Relaxed crystal structures

Nb7P4 (C2/m), relaxed in r2SCAN:
{"group": "C2/m", "cell": {"a": 14.994, "b": 3.451, "c": 13.877, "beta": 104.83}, "sites": [["Nb", "2a", 0, 0, 0], ["Nb", "2d", 0, 0.5, 0.5], ["Nb", "4i", 0.0035, 0, 0.6652], ["Nb", "4i", 0.175, 0, 0.5408], ["Nb", "4i", 0.1951, 0, 0.3119], ["Nb", "4i", 0.2096, 0, 0.8], ["Nb", "4i", 0.3375, 0, 0.0276], ["Nb", "4i", 0.4314, 0, 0.8276], ["P", "4i", 0.0641, 0, 0.8494], ["P", "4i", 0.1741, 0, 0.1123], ["P", "4i", 0.3694, 0, 0.3358], ["P", "4i", 0.3737, 0, 0.602]]}
